Relaxed surfaces of Sn3InSb (Imma)

Miller indices refer to the conventional cell with roughly a = 5.8 Å, b = 5.8 Å, c = 15.8 Å. A slab's termination, or an adsorbate's site, needn't be the most stable one. Unless it was free, the lattice is the bulk crystal's, which may come from another functional.

A (011) slab (6 In, 6 Sb and 18 Sn atoms), relaxed in r2SCAN+rVV10 with the first 14 atoms held:
30
Lattice="5.821 0 0 2.9105 8.491 0 0 0 30.0478" pbc="T T F"
Sn 5.821 1.135 11.604
In 2.911 0.405 11.873
Sn 2.911 6.722 12.673
Sn 5.821 5.818 13.005
In 2.911 3.643 13.805
Sn 5.821 2.914 14.073
Sb 2.911 0.627 14.915
Sn 2.911 8.396 15.18
Sn 5.821 6.168 16
Sb 2.911 5.446 16.266
Sn 5.821 3.159 17.107
In 2.911 2.43 17.375
Sn 5.821 0.255 18.175
Sn 5.821 7.842 18.508
Sn 5.821 4.919 7.443
Sn 2.911 4.458 7.866
In 2.911 1.56 8.334
Sn 5.821 1.236 8.624
Sb 5.821 7.205 9.286
Sn 2.911 6.839 9.66
Sn 5.821 4.083 10.339
Sb 2.911 3.444 10.781
In 2.911 5.862 19.369
Sn 5.821 4.923 19.586
Sb 2.911 1.95 20.402
Sn 5.821 1.615 20.886
Sn 5.821 7.531 21.556
In 2.911 4.461 22.169
Sb 2.911 7.513 22.269
Sn 5.821 4.167 22.44

A (011) slab (6 In, 6 Sb and 18 Sn atoms), relaxed in r2SCAN+rVV10:
30
Lattice="5.821 0 0 2.9105 8.491 0 0 0 30.028" pbc="T T F"
Sn 5.821 4.006 7.466
Sb 2.911 4.655 7.493
Sn 5.821 1.17 8.118
In 2.911 0.736 8.705
Sn 2.911 6.883 9.322
Sn 5.821 6.058 9.698
In 2.911 3.635 10.375
Sn 5.821 2.942 10.564
Sb 2.911 0.592 11.715
Sn 2.911 8.47 11.961
Sn 5.821 6.11 12.706
Sb 2.911 5.47 12.799
Sn 5.821 3.148 13.768
In 2.911 2.527 14.099
Sn 5.821 0.23 14.926
Sn 5.821 7.867 15.102
In 2.911 5.57 15.929
Sn 5.821 4.949 16.26
Sb 2.911 2.627 17.229
Sn 5.821 1.987 17.322
Sn 5.821 8.119 18.067
Sb 2.911 7.505 18.314
Sn 5.821 5.156 19.464
In 2.911 4.462 19.653
Sn 5.821 2.04 20.33
Sn 2.911 1.214 20.706
In 2.911 7.361 21.323
Sn 5.821 6.928 21.91
Sb 2.911 3.442 22.535
Sn 5.821 4.091 22.562

A (101) slab (6 In, 6 Sb and 18 Sn atoms), relaxed in r2SCAN+rVV10 with the first 14 atoms held:
30
Lattice="5.8632 0 0 -2.9316 8.4837 0 0 0 29.9238" pbc="T T F"
Sn 4.397 1.199 11.576
Sn 1.466 1.862 11.818
Sn 4.397 4.106 12.638
Sn 1.466 4.874 12.918
Sn -1.466 7.117 13.738
Sn 1.466 7.78 13.98
Sb 1.466 1.586 14.816
In 4.397 2.377 15.105
In 1.466 4.605 15.919
Sb -1.466 5.396 16.208
Sn 1.466 7.686 17.044
Sn -1.466 8.349 17.286
Sn 4.397 2.109 18.105
Sn 1.466 2.877 18.386
Sn 1.466 6.108 7.418
Sn -1.466 6.269 7.521
Sn 1.466 0.737 8.009
Sn 4.397 0.526 8.653
Sb 1.466 3.675 9.146
In 4.397 4.065 9.638
Sb -1.466 7.374 10.371
In 1.466 6.518 10.505
Sn -1.466 4.961 19.428
Sn 1.466 5.756 19.36
Sb -1.466 8.146 20.537
In 4.397 0.578 20.591
In 1.466 2.723 21.34
Sb 4.397 3.389 21.976
Sn 1.466 6.592 22.186
Sn -1.466 6.239 22.861

A (001) slab (8 In, 8 Sb and 24 Sn atoms), relaxed in r2SCAN+rVV10 with the first 18 atoms held:
40
Lattice="5.821 0 0 0 11.7263 0 0 0 30.2777" pbc="T T F"
Sn 2.911 1.466 12.045
Sn 2.911 7.329 12.045
Sn 2.911 4.397 12.75
Sn 2.911 10.261 12.75
Sb 0 4.397 13.519
Sb 0 10.261 13.519
In 0 1.466 14.362
In 0 7.329 14.362
Sn 2.911 1.466 15.139
Sn 2.911 7.329 15.139
Sn 2.911 4.397 15.956
Sn 2.911 10.261 15.956
In 0 4.397 16.733
In 0 10.261 16.733
Sb 0 1.466 17.576
Sb 0 7.329 17.576
Sn 2.911 1.466 18.345
Sn 2.911 7.329 18.345
Sn 0.887 4.378 7.038
Sn 5.728 1.778 8.081
Sn 5.721 6.977 8.077
In 2.813 1.368 8.8
In 2.808 7.388 8.771
Sb 2.811 4.385 9.313
Sb 2.902 10.23 9.709
Sn 5.769 4.387 9.98
Sn 5.81 10.256 10.504
Sn 0 1.459 11.094
Sn 5.82 7.32 11.083
Sn 2.923 4.397 18.99
Sn 2.828 10.259 19.034
Sn 0.015 4.396 19.931
Sn 5.704 10.162 19.929
Sn 5.812 7.267 20.644
Sn 0.003 1.313 20.708
Sb 2.921 1.215 21.341
Sb 2.914 7.22 21.428
In 2.917 4.24 22.149
In 1.889 10.093 22.334
Sn 0.021 3.487 22.743

A (010) slab (8 In, 8 Sb and 24 Sn atoms), relaxed in r2SCAN+rVV10:
40
Lattice="5.821 0 0 0 15.9377 0 0 0 23.1347" pbc="T T F"
Sb 0 10.1 7.051
Sb 2.911 13.806 7.051
Sn 0 0.464 7.189
In 2.911 1.103 7.218
In 0 6.866 7.218
Sn 2.911 7.504 7.189
Sn 2.911 10.766 7.227
Sn 0 13.14 7.227
Sn 0 3.523 7.282
Sn 2.911 4.446 7.282
In 0 9.286 9.969
In 2.911 14.62 9.969
Sb 2.911 1.878 10.14
Sn 0 2.852 10.128
Sn 2.911 5.117 10.128
Sb 0 6.091 10.14
Sn 2.911 8.274 10.078
Sn 2.911 11.383 10.09
Sn 0 12.524 10.09
Sn 0 15.633 10.078
Sn 0 3.414 13.045
Sn 2.911 4.555 13.045
Sb 0 9.846 12.995
Sn 2.911 10.821 13.007
Sn 0 13.086 13.007
Sb 2.911 14.06 12.995
Sn 0 0.305 13.057
Sn 2.911 7.664 13.057
In 2.911 1.318 13.165
In 0 6.651 13.165
Sn 0 2.797 15.908
Sn 2.911 5.171 15.908
Sn 2.911 8.433 15.946
In 0 9.072 15.917
Sn 2.911 11.492 15.852
Sn 0 12.414 15.852
In 2.911 14.835 15.917
Sn 0 15.473 15.946
Sb 2.911 2.132 16.083
Sb 0 5.837 16.083

A (105) slab (8 In, 8 Sb and 24 Sn atoms), relaxed in r2SCAN+rVV10 with the first 20 atoms held:
40
Lattice="5.8632 0 0 -2.9316 16.5915 0 0 0 23.4895" pbc="T T F"
Sn 4.397 1.078 9.988
In 1.466 4.397 9.989
Sn 4.397 7.724 10.004
Sb -1.466 14.339 9.966
Sn 1.466 11.078 10.07
Sn 1.466 8.063 10.623
Sn 1.466 1.471 10.705
Sb 4.397 4.802 10.728
Sn -1.466 11.417 10.689
In 1.466 14.744 10.705
Sn 4.397 2.618 12.8
Sb -1.466 9.233 12.762
Sn 1.466 12.564 12.784
In -1.466 15.883 12.785
Sn 1.466 5.972 12.866
Sn 1.466 2.957 13.419
Sn 4.397 6.311 13.485
In 1.466 9.638 13.5
Sn -1.466 12.957 13.501
Sb 1.466 16.287 13.524
Sn -1.461 12.974 7.245
Sb 1.467 3.009 7.263
Sn 4.398 6.032 7.501
In 1.469 9.461 7.505
Sn 1.474 16.024 7.524
Sn 1.474 0.122 7.859
In 4.399 3.165 7.949
Sn 1.465 6.575 7.87
Sb -1.464 10.109 7.889
Sn 1.473 13.114 7.854
In -1.468 10.87 15.541
Sn 1.459 0.921 15.635
Sb 4.396 3.926 15.6
Sn 1.467 7.46 15.62
Sn 1.457 13.913 15.631
In 1.463 4.574 15.985
Sn 4.397 8.003 15.988
Sn -1.474 14.602 15.965
Sn 4.393 1.061 16.245
Sb 1.464 11.026 16.226

A (103) slab (6 In, 6 Sb and 18 Sn atoms), relaxed in r2SCAN+rVV10 with the first 12 atoms held:
30
Lattice="5.8632 0 0 -2.9316 11.8213 0 0 0 25.9039" pbc="T T F"
Sn 1.466 1.336 10.886
Sn -1.466 9.407 11.094
Sn 1.466 9.883 11.615
In 1.466 6.171 11.866
Sb -1.466 6.739 12.488
Sn 4.397 2.947 12.65
Sn 1.466 3.498 13.254
Sb -1.466 11.526 13.416
In 4.397 0.273 14.038
Sn 1.466 8.382 14.289
Sn -1.466 8.858 14.81
Sn 4.397 5.108 15.018
Sn 1.469 1.905 6.943
Sn 4.401 1.745 7.821
In 1.464 10.481 8.313
Sb -1.467 11.16 8.441
Sb 1.47 3.772 9.219
Sn -1.461 6.981 9.263
Sn 1.47 7.698 9.275
In 4.4 4.113 9.895
Sn 4.396 0.827 10.644
Sn 1.467 5.617 15.26
In 1.463 2.331 16.009
Sn 1.461 10.568 16.629
Sn -1.471 11.284 16.641
Sb 4.393 2.672 16.685
Sb -1.464 7.105 17.462
In 1.467 7.784 17.591
Sn 1.463 4.699 18.082
Sn 4.394 4.539 18.961

A (015) slab (8 In, 8 Sb and 24 Sn atoms), relaxed in r2SCAN+rVV10 with the first 20 atoms held:
40
Lattice="5.821 0 0 2.9105 16.684 0 0 0 23.5874" pbc="T T F"
Sn 5.821 2.19 9.97
Sn 5.821 15.502 10.036
Sb 2.911 5.47 10.075
Sn 5.821 8.819 10.052
In 2.911 12.156 10.052
In 2.911 8.448 10.735
Sn 5.821 11.785 10.735
Sb 2.911 15.134 10.712
Sn 2.911 1.73 10.817
Sn 5.821 5.103 10.751
Sn 2.911 3.969 12.837
Sn 5.821 7.341 12.771
In 5.821 0.624 12.852
Sb 2.911 10.621 12.875
Sn 5.821 13.97 12.853
Sn 2.911 0.252 13.535
Sb 5.821 3.601 13.512
In 2.911 13.599 13.536
Sn 2.911 6.881 13.617
Sn 5.821 10.254 13.551
Sb 2.909 0.2 7.345
Sn 5.819 10.268 7.328
Sn 5.82 3.798 7.439
In 2.909 7.079 7.446
Sn 2.91 13.799 7.476
Sn 5.818 6.701 7.838
In 2.909 3.118 7.914
Sb 2.906 9.976 8.025
Sn 5.82 13.167 8.005
Sn 2.91 16.643 8.003
Sn 2.911 9.113 15.584
Sn 5.822 12.589 15.582
Sb 2.915 15.78 15.563
Sn 2.913 2.371 15.749
In 5.823 5.954 15.673
In 5.823 1.993 16.141
Sn 2.911 5.273 16.148
Sn 2.911 11.957 16.111
Sb 5.822 8.871 16.242
Sn 5.823 15.488 16.26

A (100) slab (8 In, 8 Sb and 24 Sn atoms), relaxed in r2SCAN+rVV10 with the first 20 atoms held:
40
Lattice="5.8632 0 0 0 15.9377 0 0 0 23.0715" pbc="T T F"
In 1.466 1.186 10.081
Sb 4.397 2.028 10.081
Sn 1.466 4.466 10.081
Sn 4.397 5.172 10.081
Sn 1.466 7.56 10.081
Sn 4.397 8.378 10.081
Sn 1.466 10.766 10.081
Sn 4.397 11.472 10.081
Sb 1.466 13.909 10.081
In 4.397 14.752 10.081
Sn 1.466 0.409 12.991
Sn 4.397 2.797 12.991
Sn 1.466 3.503 12.991
Sb 4.397 5.941 12.991
In 1.466 6.783 12.991
In 4.397 9.155 12.991
Sb 1.466 9.997 12.991
Sn 4.397 12.435 12.991
Sn 1.466 13.141 12.991
Sn 4.397 15.529 12.991
Sn 1.466 0.246 7.248
Sn 4.397 2.915 7.215
Sb 4.397 6.032 7.169
Sb 1.466 9.906 7.169
Sn 1.466 13.023 7.215
Sn 4.397 15.692 7.248
Sn 1.466 3.278 7.347
In 1.466 6.668 7.285
In 4.397 9.27 7.285
Sn 4.397 12.66 7.347
Sn 1.466 4.691 15.724
Sn 4.397 11.247 15.724
In 1.466 1.301 15.787
Sn 1.466 7.723 15.823
Sn 4.397 8.214 15.823
In 4.397 14.637 15.787
Sb 4.397 1.937 15.903
Sn 4.397 5.054 15.857
Sn 1.466 10.884 15.857
Sb 1.466 14 15.903

A (013) slab (6 In, 6 Sb and 18 Sn atoms), relaxed in r2SCAN+rVV10 with the first 12 atoms held:
30
Lattice="5.821 0 0 2.9105 11.868 0 0 0 25.9886" pbc="T T F"
Sn 2.911 4.605 10.945
Sb 2.911 8.414 11.107
Sn 5.821 7.898 11.677
Sn 5.821 11.674 11.875
In 2.911 11.152 12.451
In 5.821 3.049 12.662
Sn 2.911 2.527 13.238
Sn 2.911 6.303 13.436
Sb 5.821 5.787 14.006
Sn 5.821 9.596 14.168
Sn 2.911 8.95 14.882
Sb 5.821 0.891 15.044
Sb 2.921 3.932 7.052
Sn 5.829 3.69 7.821
In 2.915 6.605 8.471
Sn 5.827 7.6 8.499
In 2.907 10.667 8.988
Sn 5.816 10.573 9.1
Sn 2.918 2.058 9.317
Sb 5.826 1.616 9.921
Sn 5.823 5.207 10.333
Sn 2.91 0.316 15.787
Sn 2.917 4.19 15.895
In 5.825 3.696 16.278
In 5.822 7.482 16.637
Sn 2.911 6.912 17.149
Sn 2.914 10.115 17.641
Sb 5.825 10.166 17.993
Sn 5.833 1.202 18.055
Sn 2.924 2.149 18.096
